Relaxed crystal structures

Sr2CoReO6 (I4/m), relaxed in PBE:
{"group": "I4/m", "cell": {"a": 5.58, "c": 8.009}, "sites": [["Sr", "4d", 0, 0.5, 0.25], ["Co", "2a", 0, 0, 0], ["Re", "2b", 0, 0, 0.5], ["O", "4e", 0, 0, 0.2595], ["O", "8h", 0.2219, 0.2985, 0]]}
